Relaxed crystal structures

SrRuO3 (Pnma), relaxed in r2SCAN:
{"group": "Pnma", "cell": {"a": 5.544, "b": 7.846, "c": 5.579}, "sites": [["Sr", "4c", 0.0231, 0.25, 0.4966], ["Ru", "4a", 0, 0, 0], ["O", "4c", 0.4957, 0.25, 0.5564], ["O", "8d", 0.2208, 0.5294, 0.721]]}

Sr4Fe4O11 (Cmmm), relaxed in r2SCAN:
{"group": "Cmmm", "cell": {"a": 7.673, "b": 10.946, "c": 5.455}, "sites": [["Sr", "2a", 0, 0, 0], ["Sr", "2b", 0.5, 0, 0], ["Sr", "4j", 0, 0.2584, 0.5], ["Fe", "4e", 0.25, 0.25, 0], ["Fe", "4h", 0.2534, 0, 0.5], ["O", "2c", 0.5, 0, 0.5], ["O", "4i", 0, 0.2701, 0], ["O", "16r", 0.2242, 0.119, 0.2639]]}

SrLaFeRuO6 (Pc), relaxed in r2SCAN:
{"group": "Pc", "cell": {"a": 5.549, "b": 5.54, "c": 9.7, "beta": 125.29}, "sites": [["Sr", "2a", 0, 0.2258, 0], ["La", "2a", 0.4951, 0.2843, 0.5027], ["Fe", "2a", 0.7471, 0.2441, 0.2498], ["Ru", "2a", 0.2458, 0.2489, 0.7505], ["O", "2a", -0.0017, 0.4747, 0.78], ["O", "2a", 0.0763, 0.0325, 0.2858], ["O", "2a", 0.4372, 0.4765, 0.2227], ["O", "2a", 0.5, 0.0375, 0.7136], ["O", "2a", 0.5515, 0.2605, 1.0016], ["O", "2a", 0.9296, 0.2425, 0.4995]]}

Sr2CaReO6 (P21/c), relaxed in r2SCAN:
{"group": "P2_1/c", "cell": {"a": 5.739, "b": 5.842, "c": 9.964, "beta": 124.56}, "sites": [["Sr", "4e", 0.2581, 0.0428, 0.751], ["Ca", "2a", 0, 0, 0], ["Re", "2d", 0.5, 0, 0.5], ["O", "4e", 0.1949, 0.0229, 0.272], ["O", "4e", 0.267, 0.6831, 0.0347], ["O", "4e", 0.3607, 0.2283, 0.0451]]}

BaSrMo2O6 (P4/mmm), relaxed in r2SCAN:
{"group": "P4/mmm", "cell": {"a": 4.047, "c": 7.939}, "sites": [["Ba", "1a", 0, 0, 0], ["Sr", "1b", 0, 0, 0.5], ["Mo", "2h", 0.5, 0.5, 0.2536], ["O", "1c", 0.5, 0.5, 0], ["O", "1d", 0.5, 0.5, 0.5], ["O", "4i", 0, 0.5, 0.2576]]}
